Relaxed structures from a DFT study of these cases, among others:
- the reaction Zr* + 4 F* + 3 CH4(g) → ZrF(CH3)3(g) + 3 HF(g) at the added Zr atom (originally bonded to 6 F) on β-ZrF4(100) with one added ZrF4 unit
- the reaction Zr(CH3)3* + F* → ZrF(CH3)3(g) at the added Zr atom (originally bonded to 6 F) on β-ZrF4(100) with one added ZrF4 unit
- the reaction Zr* + 4 F* → ZrF4(g) at the added Zr atom (originally bonded to 6 F) on β-ZrF4(100) with one added ZrF4 unit
- the etch reaction ZrF4(s) + 3 CH4(g) → ZrF(CH3)3(g) + 3 HF(g) of bulk ZrF4 (C2/c)
- the reaction Zr(CH3)2* + F* + CH4(g) → Zr(CH3)3* + HF(g) at the added Zr atom (originally bonded to 6 F) on β-ZrF4(100) with one added ZrF4 unit
- the reaction Zr* + 4 F* + 3 Al(CH3)3(g) → ZrF(CH3)3(g) + 3 AlF(CH3)2(g) at the added Zr atom (originally bonded to 6 F) on β-ZrF4(100) with one added ZrF4 unit
- the reaction Zr(CH3)2* + F* + Al(CH3)3(g) → Zr(CH3)3* + AlF(CH3)2(g) at the added Zr atom (originally bonded to 6 F) on β-ZrF4(100) with one added ZrF4 unit
- the added Zr atom (originally bonded to 6 F) carrying 2 CH3 (the surface has 2 F fewer) on β-ZrF4(100) with one added ZrF4 unit

They can include metastable forms and reference structures, such as a clean host or a free molecule. Learned potentials proposed many of the starting structures, and made any amorphous part.

A slab (3 C, 129 F, 9 H and 33 Zr atoms), relaxed in r2SCAN+rVV10 with the first 54 atoms held:
174
Lattice="12.5928 0 0 3.1541 12.1914 0 0 0 35" pbc="T T F"
F 8.293 0.229 6.013
F 3.203 1.425 6
F 3.574 6.325 6.014
F 11.076 7.521 6
F 10.513 4.226 6.604
F 6.764 6.041 6.618
F 5.794 10.322 6.604
F 14.638 12.137 6.617
F 1.495 4.386 6.896
F 9.369 10.482 6.896
F 5.878 0.895 7.079
F 13.751 6.991 7.079
F 4.005 3.724 7.285
F 11.879 9.819 7.285
Zr 4.113 1.719 7.613
Zr 2.83 5.574 7.57
Zr 11.987 7.815 7.613
Zr 10.704 11.67 7.57
F 10.845 2.102 8.087
F 6.126 8.197 8.088
F 8.74 5.354 8.188
F 4.021 11.45 8.188
F 11.486 5.972 8.32
F 6.767 12.068 8.32
F 4.787 5.819 8.4
F 12.66 11.915 8.4
Zr 11.532 0.152 8.48
Zr 10.416 4.125 8.471
Zr 6.812 6.248 8.48
Zr 5.697 10.221 8.471
F 7.436 0.999 9.049
F 2.662 2.151 9
F 2.717 7.094 9.049
F 10.536 8.247 9.001
F 0.376 1.393 9.327
F 5.309 2.244 9.284
F 8.855 3.015 9.265
F 12.305 3.808 9.312
F 6.688 4.335 9.289
F 8.249 7.488 9.327
F 13.182 8.34 9.285
F 4.135 9.111 9.265
F 7.586 9.904 9.312
F 14.561 10.431 9.289
F 2.225 4.56 9.396
F 10.1 10.656 9.396
F 10.72 0.757 10.428
Zr 7.088 2.545 10.386
Zr 1.327 2.974 10.4
F 10.132 5.055 10.414
F 6.001 6.853 10.428
Zr 2.369 8.641 10.386
Zr 9.201 9.069 10.4
F 5.413 11.15 10.414
F 14.09 7.04 11.427
F 9.7 7.289 11.433
F 6.21 0.97 11.458
F 1.832 1.187 11.454
F 8.641 1.632 11.483
F 3.086 3.346 11.503
F 5.614 3.491 11.547
F 8.027 4.042 11.47
F 13.397 4.643 11.539
F 3.917 7.742 11.51
F 7.546 8.563 11.541
F 10.972 9.425 11.493
F 3.31 10.149 11.476
F 8.673 10.75 11.527
F 12.286 2.458 11.565
F 13.504 9.572 11.562
Zr 9.379 5.386 12.34
F 7.489 6.186 12.346
F 12.217 0.096 12.38
Zr 10.604 1.467 12.369
F 10.29 3.483 12.371
Zr 5.884 7.561 12.36
F 5.564 9.59 12.401
Zr 4.666 11.488 12.354
F 5.085 5.702 12.792
F 11.393 5.672 12.758
F 6.672 11.79 12.778
F 12.984 11.776 12.761
Zr 13.401 5.986 13.14
F 12.476 7.878 13.124
F 10.578 11.284 13.076
F 4.622 1.792 13.174
Zr 4.313 3.811 13.184
F 2.69 5.173 13.168
Zr 12.168 9.917 13.166
Zr 8.693 12.088 13.165
F 9.403 6.784 13.911
F 2.198 7.377 13.934
F 1.499 0.636 13.984
F 6.905 1.222 14.046
F 9.285 1.793 13.97
F 2.646 2.818 14.024
F 6.273 3.643 14.04
F 13.076 4.056 14.045
F 8.663 4.35 14.041
F 4.611 7.926 14.042
F 7.094 7.978 14.007
F 8.386 10.149 13.989
F 11.803 1.883 14.078
F 10.58 8.962 14.086
F 14.041 9.725 14.118
F 3.905 10.404 14.082
F 4.846 0.193 15.114
Zr 0.973 2.319 15.139
F 4.195 4.507 15.125
F 12.728 6.299 15.073
Zr 8.829 8.397 15.109
Zr 3.079 8.794 15.137
F 11.991 10.834 15.108
Zr 7.842 2.745 15.167
F 9.652 3.126 16.115
F 8.017 6.741 16.068
F 12.755 0.671 16.199
F 2.595 1.461 16.246
F 6.033 2.28 16.216
F 1.911 3.909 16.234
F 3.532 6.953 16.164
F 10.438 7.548 16.214
F 9.686 10.026 16.192
F 8.242 0.951 16.264
F 14.013 8.209 16.257
F 7.36 9.144 16.317
F 15.07 10.397 16.422
F 12.208 3.045 16.522
F 7.474 4.248 16.547
F 4.674 9.199 16.467
Zr 4.504 1.163 17.036
Zr 12.341 7.162 17.017
Zr 11.149 11.173 17.019
Zr 3.385 5.115 17.085
F 11.407 5.343 17.124
F 12.04 9.27 17.104
F 6.789 11.468 17.142
F 5.435 5.493 17.205
F 6.244 0.047 17.416
F 4.05 3.168 17.456
F 14.042 6.029 17.468
F 13.084 11.716 17.606
Zr 7.412 5.897 17.919
Zr 15.156 11.81 17.886
Zr 10.71 3.466 17.977
Zr 6.078 9.719 17.976
F 4.509 11.295 18.042
F 6.243 7.656 18.085
F 9.199 4.88 18.269
F 11.752 1.505 18.48
F 9.33 2.301 18.621
F 8.709 7.367 18.571
F 10.605 10.476 18.758
F 4.309 1.041 18.908
F 3.446 5.307 18.948
F 11.945 7.317 18.862
F 7.862 9.805 18.896
F 11.67 4.018 19.505
F 14.887 10.864 19.487
F 6.796 5.227 19.564
F 5.253 9.482 19.655
Zr 9.363 8.777 20.275
H 12.133 9.23 20.671
H 10.137 6.187 20.769
H 8.414 6.273 21.192
C 11.231 9.458 21.245
C 9.369 6.803 21.254
H 11.187 10.544 21.388
H 7.919 10.699 21.598
H 6.987 9.192 21.674
C 7.991 9.616 21.76
H 11.325 8.99 22.23
H 9.635 6.904 22.31
H 8.363 9.438 22.773

A slab (3 C, 129 F, 9 H and 33 Zr atoms), relaxed in r2SCAN+rVV10 with the first 54 atoms held:
174
Lattice="12.5928 0 0 3.1541 12.1914 0 0 0 35" pbc="T T F"
F 8.293 0.229 6.013
F 3.203 1.425 6
F 3.574 6.325 6.014
F 11.076 7.521 6
F 10.513 4.226 6.604
F 6.764 6.041 6.618
F 5.794 10.322 6.604
F 14.638 12.137 6.617
F 1.495 4.386 6.896
F 9.369 10.482 6.896
F 5.878 0.895 7.079
F 13.751 6.991 7.079
F 4.005 3.724 7.285
F 11.879 9.819 7.285
Zr 4.113 1.719 7.613
Zr 2.83 5.574 7.57
Zr 11.987 7.815 7.613
Zr 10.704 11.67 7.57
F 10.845 2.102 8.087
F 6.126 8.197 8.088
F 8.74 5.354 8.188
F 4.021 11.45 8.188
F 11.486 5.972 8.32
F 6.767 12.068 8.32
F 4.787 5.819 8.4
F 12.66 11.915 8.4
Zr 11.532 0.152 8.48
Zr 10.416 4.125 8.471
Zr 6.812 6.248 8.48
Zr 5.697 10.221 8.471
F 7.436 0.999 9.049
F 2.662 2.151 9
F 2.717 7.094 9.049
F 10.536 8.247 9.001
F 0.376 1.393 9.327
F 5.309 2.244 9.284
F 8.855 3.015 9.265
F 12.305 3.808 9.312
F 6.688 4.335 9.289
F 8.249 7.488 9.327
F 13.182 8.34 9.285
F 4.135 9.111 9.265
F 7.586 9.904 9.312
F 14.561 10.431 9.289
F 2.225 4.56 9.396
F 10.1 10.656 9.396
F 10.72 0.757 10.428
Zr 7.088 2.545 10.386
Zr 1.327 2.974 10.4
F 10.132 5.055 10.414
F 6.001 6.853 10.428
Zr 2.369 8.641 10.386
Zr 9.201 9.069 10.4
F 5.413 11.15 10.414
F 6.215 0.948 11.433
F 1.824 1.188 11.449
F 9.709 7.291 11.44
F 8.642 1.641 11.489
F 3.084 3.329 11.502
F 8.029 4.054 11.463
F 13.377 4.652 11.528
F 14.079 7.052 11.451
F 3.915 7.739 11.488
F 10.972 9.449 11.495
F 3.306 10.154 11.458
F 12.28 2.462 11.561
F 5.627 3.479 11.559
F 7.557 8.559 11.56
F 13.495 9.565 11.56
F 8.689 10.734 11.553
Zr 9.377 5.392 12.345
Zr 4.662 11.482 12.346
F 12.214 0.1 12.375
Zr 10.605 1.466 12.371
F 10.29 3.49 12.385
F 7.486 6.193 12.361
Zr 5.883 7.56 12.364
F 5.562 9.58 12.39
F 5.089 5.688 12.741
F 11.386 5.681 12.781
F 6.673 11.778 12.763
F 12.971 11.776 12.769
F 4.602 1.792 13.126
F 2.689 5.165 13.095
Zr 13.401 5.976 13.145
Zr 4.308 3.823 13.181
F 12.483 7.877 13.181
Zr 12.172 9.907 13.179
F 10.573 11.29 13.169
Zr 8.687 12.098 13.156
F 9.361 6.767 13.936
F 1.526 0.653 13.966
F 6.899 1.295 13.96
F 9.3 1.795 13.98
F 13.113 4.043 14.032
F 8.624 4.332 14.029
F 2.181 7.299 14.012
F 4.555 7.869 13.979
F 10.509 8.953 14.012
F 3.892 10.425 14.028
F 11.821 1.883 14.069
F 2.697 2.835 14.087
F 6.209 3.664 14.095
F 7.065 7.981 14.067
F 14.114 9.721 14.058
F 8.345 10.174 14.051
F 4.863 0.231 15.089
Zr 0.995 2.297 15.134
Zr 7.819 2.735 15.147
F 4.147 4.655 15.099
F 12.695 6.259 15.105
Zr 8.823 8.425 15.126
Zr 3.089 8.802 15.131
F 12.074 10.647 15.14
F 9.619 3.122 16.129
F 10.49 7.556 16.14
F 4.875 9.274 16.088
F 0.168 0.644 16.174
F 8.226 0.902 16.178
F 6.079 2.213 16.248
F 8.095 6.763 16.171
F 13.874 8.266 16.176
F 9.782 9.986 16.25
F 2.578 1.457 16.273
F 1.88 3.937 16.259
F 3.492 7.055 16.287
F 12.196 3.024 16.467
F 7.417 4.261 16.509
F 7.467 9.144 16.484
F 15.248 10.279 16.557
F 11.367 5.298 17.049
Zr 12.311 7.144 16.987
Zr 4.504 1.111 17.052
Zr 3.366 5.128 17.082
Zr 11.233 11.205 17.064
F 6.772 11.441 17.102
F 13.283 11.79 17.246
F 4.081 3.178 17.341
F 5.398 5.552 17.257
F 11.978 9.213 17.395
F 9.386 12.145 17.43
F 13.998 6.085 17.513
Zr 10.737 3.386 17.927
Zr 7.396 5.828 17.939
Zr 5.93 9.664 17.931
Zr 15.22 11.827 17.919
F 6.435 7.639 18.207
F 4.578 11.434 18.189
F 9.165 4.711 18.261
F 11.905 1.573 18.491
F 9.434 2.145 18.576
F 4.274 8.991 18.642
F 8.843 7.041 18.821
F 11.611 7.067 18.848
F 4.307 1.094 18.916
F 11.317 11.218 18.936
F 3.36 5.166 18.955
F 11.524 4.224 19.471
F 6.942 10.053 19.474
F 6.823 5.091 19.575
F 14.717 11.059 19.554
Zr 10.177 6.563 20.541
H 9.07 3.952 20.928
H 9.216 9.1 21.17
H 12.819 6.436 21.332
H 7.929 7.907 21.402
H 12.349 8.141 21.448
C 9.483 4.744 21.558
C 12.011 7.117 21.629
C 8.997 8.1 21.561
H 10.324 4.324 22.124
H 8.707 5.04 22.274
H 9.192 8.103 22.637
H 11.846 6.998 22.706

A slab (3 C, 129 F, 9 H and 33 Zr atoms), relaxed in r2SCAN+rVV10 with the first 54 atoms held:
174
Lattice="12.5928 0 0 3.1541 12.1914 0 0 0 35" pbc="T T F"
F 8.293 0.229 6.013
F 3.203 1.425 6
F 3.574 6.325 6.014
F 11.076 7.521 6
F 10.513 4.226 6.604
F 6.764 6.041 6.618
F 5.794 10.322 6.604
F 14.638 12.137 6.617
F 1.495 4.386 6.896
F 9.369 10.482 6.896
F 5.878 0.895 7.079
F 13.751 6.991 7.079
F 4.005 3.724 7.285
F 11.879 9.819 7.285
Zr 4.113 1.719 7.613
Zr 2.83 5.574 7.57
Zr 11.987 7.815 7.613
Zr 10.704 11.67 7.57
F 10.845 2.102 8.087
F 6.126 8.197 8.088
F 8.74 5.354 8.188
F 4.021 11.45 8.188
F 11.486 5.972 8.32
F 6.767 12.068 8.32
F 4.787 5.819 8.4
F 12.66 11.915 8.4
Zr 11.532 0.152 8.48
Zr 10.416 4.125 8.471
Zr 6.812 6.248 8.48
Zr 5.697 10.221 8.471
F 7.436 0.999 9.049
F 2.662 2.151 9
F 2.717 7.094 9.049
F 10.536 8.247 9.001
F 0.376 1.393 9.327
F 5.309 2.244 9.284
F 8.855 3.015 9.265
F 12.305 3.808 9.312
F 6.688 4.335 9.289
F 8.249 7.488 9.327
F 13.182 8.34 9.285
F 4.135 9.111 9.265
F 7.586 9.904 9.312
F 14.561 10.431 9.289
F 2.225 4.56 9.396
F 10.1 10.656 9.396
F 10.72 0.757 10.428
Zr 7.088 2.545 10.386
Zr 1.327 2.974 10.4
F 10.132 5.055 10.414
F 6.001 6.853 10.428
Zr 2.369 8.641 10.386
Zr 9.201 9.069 10.4
F 5.413 11.15 10.414
F 14.07 7.049 11.432
F 6.2 0.968 11.451
F 1.838 1.188 11.45
F 8.641 1.631 11.48
F 3.096 3.347 11.479
F 8.035 4.038 11.465
F 13.388 4.64 11.539
F 9.709 7.297 11.451
F 3.916 7.736 11.509
F 10.974 9.444 11.486
F 3.311 10.141 11.48
F 8.682 10.746 11.538
F 12.292 2.451 11.572
F 5.62 3.488 11.55
F 7.557 8.559 11.554
F 13.496 9.57 11.551
Zr 9.382 5.39 12.339
F 7.494 6.182 12.325
Zr 4.668 11.486 12.349
F 12.218 0.089 12.371
Zr 10.606 1.465 12.368
F 10.303 3.487 12.373
Zr 5.89 7.559 12.365
F 5.574 9.583 12.387
F 5.086 5.701 12.786
F 11.388 5.693 12.769
F 6.672 11.784 12.781
F 12.977 11.778 12.756
F 2.685 5.18 13.133
F 10.579 11.299 13.122
F 4.596 1.791 13.176
Zr 4.299 3.812 13.166
Zr 13.398 5.984 13.15
F 12.479 7.887 13.175
Zr 12.17 9.917 13.165
Zr 8.689 12.092 13.168
F 2.206 7.376 13.92
F 1.502 0.639 13.972
F 6.887 1.276 13.99
F 9.285 1.794 13.958
F 2.614 2.834 13.982
F 13.055 4.045 14.035
F 8.645 4.338 14.01
F 9.372 6.747 13.964
F 4.619 7.925 14.035
F 7.111 7.921 14.036
F 10.519 8.959 14.012
F 8.372 10.162 14.007
F 11.801 1.846 14.094
F 6.233 3.665 14.052
F 14.101 9.748 14.052
F 3.949 10.41 14.078
F 4.884 0.197 15.133
Zr 0.978 2.315 15.128
Zr 7.829 2.754 15.134
F 4.133 4.513 15.103
F 12.788 6.271 15.097
Zr 8.849 8.416 15.118
Zr 3.072 8.805 15.107
F 12.033 10.696 15.113
F 9.618 3.12 16.104
F 8.189 0.93 16.183
F 2.668 1.478 16.184
F 3.487 6.978 16.152
F 10.537 7.586 16.154
F 13.948 8.28 16.218
F 7.296 9.226 16.213
F 0.289 0.666 16.251
F 6.063 2.292 16.252
F 1.876 3.88 16.251
F 8.156 6.881 16.331
F 9.715 9.987 16.27
F 7.466 4.318 16.445
F 4.685 9.18 16.435
F 15.143 10.393 16.401
F 12.164 3.025 16.487
Zr 12.361 7.19 17.046
Zr 11.191 11.222 17.048
Zr 4.528 1.181 17.057
Zr 3.353 5.12 17.055
F 11.416 5.362 17.132
F 5.399 5.493 17.089
F 6.749 11.5 17.22
F 13.222 11.849 17.245
F 11.986 9.297 17.328
F 4.049 3.19 17.449
F 14.071 6.036 17.439
F 9.365 12.182 17.434
Zr 6.092 9.689 17.898
Zr 15.152 11.82 17.872
Zr 10.696 3.485 17.953
Zr 7.287 5.797 17.959
F 6.161 7.617 17.993
F 9.169 4.912 18.208
F 4.463 11.118 18.166
F 11.769 1.514 18.481
F 9.319 2.32 18.593
F 7.984 9.589 18.679
F 4.319 1.103 18.926
F 3.505 5.369 18.911
F 12.155 7.218 18.911
F 11.26 11.227 18.926
F 8.259 7.076 19.227
F 6.625 4.757 19.378
F 14.678 10.874 19.428
F 11.612 4.022 19.513
F 5.685 9.46 19.755
Zr 8.362 8.763 20.687
H 11.155 8.96 20.818
H 9.064 11.475 20.798
H 7.319 11.389 21.072
H 10.682 7.299 21.206
C 10.409 8.351 21.338
C 8.271 10.89 21.276
H 6.303 7.098 21.614
C 7.005 7.782 22.102
H 10.473 8.587 22.408
H 8.441 10.927 22.361
H 6.418 8.54 22.633
H 7.581 7.211 22.841

A slab (3 C, 129 F, 9 H and 33 Zr atoms), relaxed in r2SCAN+rVV10 with the first 54 atoms held:
174
Lattice="12.5928 0 0 3.1541 12.1914 0 0 0 35" pbc="T T F"
F 8.293 0.229 6.013
F 3.203 1.425 6
F 3.574 6.325 6.014
F 11.076 7.521 6
F 10.513 4.226 6.604
F 6.764 6.041 6.618
F 5.794 10.322 6.604
F 14.638 12.137 6.617
F 1.495 4.386 6.896
F 9.369 10.482 6.896
F 5.878 0.895 7.079
F 13.751 6.991 7.079
F 4.005 3.724 7.285
F 11.879 9.819 7.285
Zr 4.113 1.719 7.613
Zr 2.83 5.574 7.57
Zr 11.987 7.815 7.613
Zr 10.704 11.67 7.57
F 10.845 2.102 8.087
F 6.126 8.197 8.088
F 8.74 5.354 8.188
F 4.021 11.45 8.188
F 11.486 5.972 8.32
F 6.767 12.068 8.32
F 4.787 5.819 8.4
F 12.66 11.915 8.4
Zr 11.532 0.152 8.48
Zr 10.416 4.125 8.471
Zr 6.812 6.248 8.48
Zr 5.697 10.221 8.471
F 7.436 0.999 9.049
F 2.662 2.151 9
F 2.717 7.094 9.049
F 10.536 8.247 9.001
F 0.376 1.393 9.327
F 5.309 2.244 9.284
F 8.855 3.015 9.265
F 12.305 3.808 9.312
F 6.688 4.335 9.289
F 8.249 7.488 9.327
F 13.182 8.34 9.285
F 4.135 9.111 9.265
F 7.586 9.904 9.312
F 14.561 10.431 9.289
F 2.225 4.56 9.396
F 10.1 10.656 9.396
F 10.72 0.757 10.428
Zr 7.088 2.545 10.386
Zr 1.327 2.974 10.4
F 10.132 5.055 10.414
F 6.001 6.853 10.428
Zr 2.369 8.641 10.386
Zr 9.201 9.069 10.4
F 5.413 11.15 10.414
F 14.103 7.031 11.426
F 9.701 7.283 11.424
F 6.192 0.979 11.459
F 1.833 1.187 11.456
F 8.636 1.629 11.487
F 3.09 3.349 11.494
F 8.025 4.041 11.469
F 3.919 7.747 11.512
F 7.546 8.56 11.541
F 10.969 9.412 11.492
F 3.313 10.155 11.467
F 8.658 10.751 11.519
F 12.286 2.459 11.561
F 5.612 3.486 11.551
F 13.397 4.639 11.555
F 13.516 9.569 11.572
Zr 9.378 5.39 12.337
F 7.486 6.183 12.344
F 12.22 0.101 12.383
Zr 10.604 1.466 12.366
F 10.285 3.479 12.361
Zr 5.886 7.561 12.364
F 5.565 9.591 12.407
Zr 4.666 11.485 12.357
F 12.994 11.773 12.742
F 5.089 5.698 12.8
F 11.389 5.66 12.774
F 6.674 11.789 12.789
F 10.576 11.286 13.017
Zr 13.396 5.996 13.14
F 12.459 7.87 13.075
F 4.616 1.793 13.216
Zr 4.307 3.811 13.183
F 2.694 5.188 13.166
Zr 12.166 9.921 13.164
Zr 8.697 12.084 13.163
F 9.401 6.807 13.893
F 1.498 0.623 13.992
F 6.922 1.217 14.033
F 9.303 1.792 13.978
F 2.595 2.83 13.975
F 6.278 3.644 14.033
F 8.671 4.357 14.039
F 2.171 7.375 13.964
F 4.604 7.915 14.042
F 7.092 7.98 14.005
F 8.42 10.135 13.984
F 11.824 1.908 14.068
F 13.07 4.119 14.102
F 10.618 8.977 14.138
F 3.877 10.385 14.069
F 13.99 9.694 14.179
F 11.96 10.953 15.039
F 4.892 0.155 15.128
Zr 0.978 2.322 15.14
F 4.18 4.447 15.134
F 12.675 6.388 15.092
Zr 8.828 8.393 15.125
Zr 7.841 2.749 15.155
Zr 3.093 8.781 15.163
F 9.648 3.152 16.118
F 8.003 6.725 16.06
F 3.529 6.884 16.138
F 0.195 0.687 16.208
F 2.635 1.474 16.206
F 6.025 2.26 16.209
F 10.418 7.498 16.201
F 8.231 0.999 16.281
F 1.898 3.91 16.262
F 7.345 9.132 16.304
F 9.686 10 16.251
F 14.093 8.188 16.366
F 15.119 10.413 16.403
F 12.195 3.053 16.515
F 7.454 4.24 16.532
F 4.673 9.15 16.488
F 12.073 9.272 16.872
Zr 4.518 1.134 17.049
Zr 12.331 7.185 17.004
Zr 11.182 11.2 16.975
Zr 3.382 5.09 17.11
F 6.78 11.459 17.147
F 11.442 5.366 17.216
F 5.417 5.463 17.211
F 6.267 0.01 17.46
F 4.047 3.149 17.484
F 13.981 6.043 17.543
F 13.15 11.761 17.465
Zr 7.405 5.86 17.914
Zr 15.184 11.808 17.887
Zr 10.715 3.434 17.984
Zr 6.108 9.686 18.02
F 6.27 7.609 18.092
F 4.522 11.288 18.085
F 9.19 4.82 18.267
F 11.809 1.506 18.498
F 9.364 2.231 18.608
F 8.763 7.283 18.55
F 11.523 7.6 18.758
F 10.995 10.511 18.763
F 4.322 1.03 18.919
F 7.841 9.739 18.899
F 3.419 5.313 18.97
F 14.806 10.825 19.447
F 11.615 4.008 19.545
F 6.797 5.101 19.52
F 5.189 9.403 19.645
Zr 9.777 8.448 20.194
H 9.147 11.189 20.583
H 7.228 7.686 21.002
C 9.562 10.397 21.21
H 8.319 6.316 21.293
H 11.465 6.578 21.408
C 8.228 7.405 21.358
H 12.256 8.163 21.354
H 10.555 10.714 21.549
C 11.306 7.652 21.558
H 8.926 10.283 22.094
H 8.298 7.683 22.412
H 11.047 7.821 22.606

A molecule (3 C, 1 F, 9 H and 1 Zr atoms), relaxed in r2SCAN+rVV10:
14
pbc="F F F"
Zr 0.546 -0.327 -0.114
F 2.156 -1.29 -0.447
C -1.168 -1.709 0.141
H -1.049 -2.358 1.015
H -2.091 -1.133 0.282
H -1.315 -2.356 -0.731
C 0.714 0.892 1.73
H 1.549 1.6 1.689
H -0.205 1.475 1.869
H 0.849 0.274 2.624
C 0.075 1.043 -1.793
H 0.838 1.819 -1.918
H -0.02 0.518 -2.749
H -0.879 1.549 -1.599
